Crystal record: MnLi2SiTe4 (I-42m)

This crystal was derived from MgCu2SiTe4 (I-42m; itself a constructed crystal) by replacing Cu by Li, then replacing Mg by Mn.

Method
The geometry is from PBEsol (GPAW, 550 eV cutoff) under symmetry constraints. Single-point runs followed with the hybrid HSE06 (VASP) and PBEsol+SOC (VASP).

Computing times, on virtual CPUs of a shared Intel Xeon server
Method | k-points | One run
PBEsol (GPAW) | 6×6×6 | 3.2 min on 2 CPUs
PBEsol+SOC (VASP) | 6×6×6 | not given
TASK (VASP) | 6×6×6 | not given
r2SCANh (VASP) | 3×3×3 | not given
HSE06 (VASP) | 3×3×3 | not given
PBEsol+DMFT (w2dynamics) | 6×6×6 | not given
One run is the wall time to compute the 8-atom cell from scratch, at fixed geometry with those k-points, plus any analysis of its bands, orbitals and charges, which differs between methods. Semilocal runs correct the energies, forces and stresses of HSE06 (VASP) for a coarse k-mesh, and a single run's time leaves them out. DMFT's k-points and times are for primitive cells, which can have fewer atoms, and one run covers its bands and all the iterations of its loop.

The formation energy's elemental references include antiferromagnetic fcc Mn. The HSE06 k-mesh is coarse, which can put its gap about 0.05 eV off. Bulk MnLi2SiTe4 was computed with parallel spins. At its relaxed geometry under PBEsol, the lower of two antiparallel starts ends within 15 meV per magnetic atom, so the true order is left open.

Structure
data_MnLi2SiTe4
_symmetry_space_group_name_H-M 'I-42m'
_symmetry_Int_Tables_number 121
_cell_length_a 6.04
_cell_length_b 6.04
_cell_length_c 12.639
_cell_angle_alpha 90
_cell_angle_beta 90
_cell_angle_gamma 90
loop_
_atom_site_label
_atom_site_fract_x
_atom_site_fract_y
_atom_site_fract_z
Mn1 0 0 0
Si1 0 0 0.5
Li1 0 0.5 0.25
Te1 0.2622 0.2622 0.1189

Li has 4 Te at 2.71 Å; Mn has 4 Te at 2.70 Å; Si has 4 Te at 2.53 Å.

Stability
At 0 K, PBEsol finds no imaginary vibration at the zone centre.

Properties
Band gap (eV): PBEsol gives 0.35, HSE06 gives 1.59, PBEsol+SOC gives 0.14
Formation energy (eV/atom): PBEsol gives −0.341
Spin moment per atom (μB): PBEsol gives 0.62, HSE06 gives 0.62, PBEsol+SOC gives 0.62
Volume per atom (Å³): PBEsol gives 28.82
Bulk modulus (GPa): PBEsol gives 31
Harmonic-mean electron mass (m_e): PBEsol gives 0.949, HSE06 gives 0.803

In PBEsol the valence edge is mainly Te p and Mn d; the conduction edge is mainly Mn d. Dynamical mean-field theory (PBEsol+DMFT in w2dynamics; U = 6 eV and J = 0.76 eV on Mn d; a static U of 2 eV on Te p) describes the paramagnet at 600 K. Such results depend on U and J, and a gap is typically 0.6 eV off. The paramagnet is an insulator, whose states are 9% Mn d just below the gap and 7% just above. It has a gap of about 1.7 eV and unscreened d moments of up to 4.8 μB.